Relaxed structures from a DFT study of these cases:
- Mo (Im-3m)
- pseudomorphic Mo on Ta(100)

They can include metastable forms and reference structures, such as a clean host or a free molecule. Learned potentials proposed many of the starting structures, and made any amorphous part.

Whole layers (MoTa10, net moment 0.7 μB), relaxed in r2SCAN+rVV10 with the first 2 atoms held:
11
Lattice="3.2942 0 0 0 3.2942 0 0 0 36.8" pbc="T T F"
Ta 0 0 2
Ta 1.647 1.647 3.647
Ta 0 0 5.257
Ta 1.647 1.647 6.95
Ta 0 0 8.576
Ta 1.647 1.647 10.226
Ta 0 0 11.905
Ta 1.647 1.647 13.517
Ta 0 0 15.162
Ta 1.647 1.647 16.866
Mo 0 0 18.174

Whole layers (MoTa10), relaxed in PBEsol with the first 2 atoms held:
11
Lattice="3.2815 0 0 0 3.2815 0 0 0 36.6579" pbc="T T F"
Ta 0 0 1.992
Ta 1.641 1.641 3.633
Ta 0 0 5.235
Ta 1.641 1.641 6.923
Ta 0 0 8.537
Ta 1.64 1.64 10.18
Ta 0 0 11.853
Ta 1.64 1.64 13.448
Ta 3.281 3.281 15.085
Ta 1.64 1.64 16.777
Mo 3.281 3.281 18.062

Whole layers (MoTa10), relaxed in rev-vdW-DF2 with the first 2 atoms held:
11
Lattice="3.3005 0 0 0 3.3005 0 0 0 36.8703" pbc="T T F"
Ta 0 0 2.004
Ta 1.65 1.65 3.654
Ta 0 0 5.268
Ta 1.65 1.65 6.965
Ta 0 0 8.589
Ta 1.65 1.65 10.241
Ta 0 0 11.923
Ta 1.65 1.65 13.53
Ta 0 0 15.173
Ta 1.65 1.65 16.877
Mo 0 0 18.173

Whole layers (MoTa10, net moment 0.2 μB), relaxed in RPBE with the first 2 atoms held:
11
Lattice="3.3392 0 0 0 3.3392 0 0 0 37.3027" pbc="T T F"
Ta 0 0 2.027
Ta 1.67 1.67 3.697
Ta 0 0 5.33
Ta 1.67 1.67 7.044
Ta 0 0 8.69
Ta 1.67 1.67 10.363
Ta 0 0 12.066
Ta 1.67 1.67 13.697
Ta 0 0 15.352
Ta 1.67 1.67 17.078
Mo 0 0 18.373

Whole layers (Mo2Ta10, net moment 0.8 μB), relaxed in r2SCAN+rVV10 with the first 2 atoms held:
12
Lattice="3.2942 0 0 0 3.2942 0 0 0 36.8" pbc="T T F"
Ta 0 0 2
Ta 1.647 1.647 3.647
Ta 0 0 5.257
Ta 1.647 1.647 6.948
Ta 0 0 8.59
Ta 1.647 1.647 10.229
Ta 0 0 11.892
Ta 1.647 1.647 13.554
Ta 0 0 15.162
Ta 1.647 1.647 16.804
Mo 0 0 18.452
Mo 1.647 1.647 19.73

Whole layers (Mo2Ta10), relaxed in PBEsol with the first 2 atoms held:
12
Lattice="3.2815 0 0 0 3.2815 0 0 0 36.6579" pbc="T T F"
Ta 0 0 1.992
Ta 1.641 1.641 3.633
Ta 0 0 5.235
Ta 1.641 1.641 6.919
Ta 0 0 8.549
Ta 1.641 1.641 10.181
Ta 0 0 11.837
Ta 1.641 1.641 13.492
Ta 0 0 15.084
Ta 1.641 1.641 16.727
Mo 0 0 18.36
Mo 1.641 1.641 19.63

Whole layers (Mo2Ta10), relaxed in rev-vdW-DF2 with the first 2 atoms held:
12
Lattice="3.3005 0 0 0 3.3005 0 0 0 36.8703" pbc="T T F"
Ta 0 0 2.004
Ta 1.65 1.65 3.654
Ta 0 0 5.267
Ta 1.65 1.65 6.96
Ta 0 0 8.6
Ta 1.65 1.65 10.241
Ta 0 0 11.906
Ta 1.65 1.65 13.571
Ta 0 0 15.174
Ta 1.65 1.65 16.824
Mo 0 0 18.469
Mo 1.65 1.65 19.749

Whole layers (Mo2Ta10), relaxed in RPBE with the first 2 atoms held:
12
Lattice="3.3392 0 0 0 3.3392 0 0 0 37.3027" pbc="T T F"
Ta 0 0 2.027
Ta 1.67 1.67 3.697
Ta 0 0 5.329
Ta 1.67 1.67 7.041
Ta 0 0 8.703
Ta 1.67 1.67 10.365
Ta 0 0 12.05
Ta 1.67 1.67 13.737
Ta 0 0 15.36
Ta 1.67 1.67 17.024
Mo 0 0 18.685
Mo 1.67 1.67 19.962

Whole layers (Mo3Ta10, net moment 1.1 μB), relaxed in r2SCAN+rVV10 with the first 2 atoms held:
13
Lattice="3.2942 0 0 0 3.2942 0 0 0 36.8" pbc="T T F"
Ta 0 0 2
Ta 1.647 1.647 3.647
Ta 0 0 5.257
Ta 1.647 1.647 6.948
Ta 0 0 8.581
Ta 1.647 1.647 10.232
Ta 0 0 11.893
Ta 1.647 1.647 13.529
Ta 0 0 15.165
Ta 1.647 1.647 16.823
Mo 0 0 18.344
Mo 1.647 1.647 19.948
Mo 0 0 21.223

Whole layers (Mo3Ta10), relaxed in PBEsol with the first 2 atoms held:
13
Lattice="3.2815 0 0 0 3.2815 0 0 0 36.6579" pbc="T T F"
Ta 0 0 1.992
Ta 1.641 1.641 3.633
Ta 0 0 5.235
Ta 1.641 1.641 6.919
Ta 0 0 8.541
Ta 1.641 1.641 10.182
Ta 0 0 11.836
Ta 1.641 1.641 13.463
Ta 0 0 15.092
Ta 1.641 1.641 16.738
Mo 0 0 18.252
Mo 1.641 1.641 19.847
Mo 0 0 21.094

Whole layers (Mo3Ta10), relaxed in rev-vdW-DF2 with the first 2 atoms held:
13
Lattice="3.3005 0 0 0 3.3005 0 0 0 36.8703" pbc="T T F"
Ta 0 0 2.004
Ta 1.65 1.65 3.654
Ta 0 0 5.268
Ta 1.65 1.65 6.961
Ta 0 0 8.593
Ta 1.65 1.65 10.243
Ta 3.3 3.3 11.908
Ta 1.649 1.649 13.544
Ta 3.3 3.3 15.181
Ta 1.649 1.649 16.84
Mo 3.3 3.3 18.361
Mo 1.649 1.649 19.97
Mo 3.299 3.299 21.228

Whole layers (Mo3Ta10), relaxed in RPBE with the first 2 atoms held:
13
Lattice="3.3392 0 0 0 3.3392 0 0 0 37.3027" pbc="T T F"
Ta 0 0 2.027
Ta 1.67 1.67 3.697
Ta 0 0 5.33
Ta 1.67 1.67 7.041
Ta 0 0 8.695
Ta 1.67 1.67 10.367
Ta 0 0 12.052
Ta 1.67 1.67 13.71
Ta 0 0 15.368
Ta 1.67 1.67 17.045
Mo 0 0 18.573
Mo 1.67 1.67 20.194
Mo 0 0 21.448

Whole layers (MoTa10), relaxed in r2SCAN+rVV10 with the first 2 atoms held:
11
Lattice="3.2942 0 0 0 3.2942 0 0 0 36.8" pbc="T T F"
Ta 0 0 2
Ta 1.647 1.647 3.647
Ta 0 0 5.26
Ta 1.647 1.647 6.952
Ta 0 0 8.578
Ta 1.647 1.647 10.231
Ta 0 0 11.903
Ta 1.647 1.647 13.505
Ta 0 0 15.191
Mo 1.647 1.647 16.81
Ta 0 0 18.151

Whole layers (MoTa10), relaxed in PBEsol with the first 2 atoms held:
11
Lattice="3.2815 0 0 0 3.2815 0 0 0 36.6579" pbc="T T F"
Ta 0 0 1.992
Ta 1.641 1.641 3.633
Ta 0 0 5.237
Ta 1.641 1.641 6.925
Ta 0 0 8.537
Ta 1.641 1.641 10.182
Ta 0 0 11.849
Ta 1.641 1.641 13.436
Ta 0 0 15.112
Mo 1.641 1.641 16.726
Ta 0 0 18.064

Whole layers (MoTa10), relaxed in rev-vdW-DF2 with the first 2 atoms held:
11
Lattice="3.3005 0 0 0 3.3005 0 0 0 36.8703" pbc="T T F"
Ta 0 0 2.004
Ta 1.65 1.65 3.654
Ta 0 0 5.269
Ta 1.651 1.651 6.966
Ta 0 0 8.586
Ta 1.65 1.65 10.241
Ta 0 0 11.917
Ta 1.65 1.65 13.514
Ta 0 0 15.198
Mo 1.65 1.65 16.823
Ta 0 0 18.17

Whole layers (MoTa10), relaxed in RPBE with the first 2 atoms held:
11
Lattice="3.3392 0 0 0 3.3392 0 0 0 37.3027" pbc="T T F"
Ta 0 0 2.027
Ta 1.67 1.67 3.697
Ta 0 0 5.332
Ta 1.67 1.67 7.045
Ta 0 0 8.692
Ta 1.67 1.67 10.368
Ta 0 0 12.064
Ta 1.67 1.67 13.687
Ta 0 0 15.388
Mo 1.67 1.67 17.029
Ta 0 0 18.376
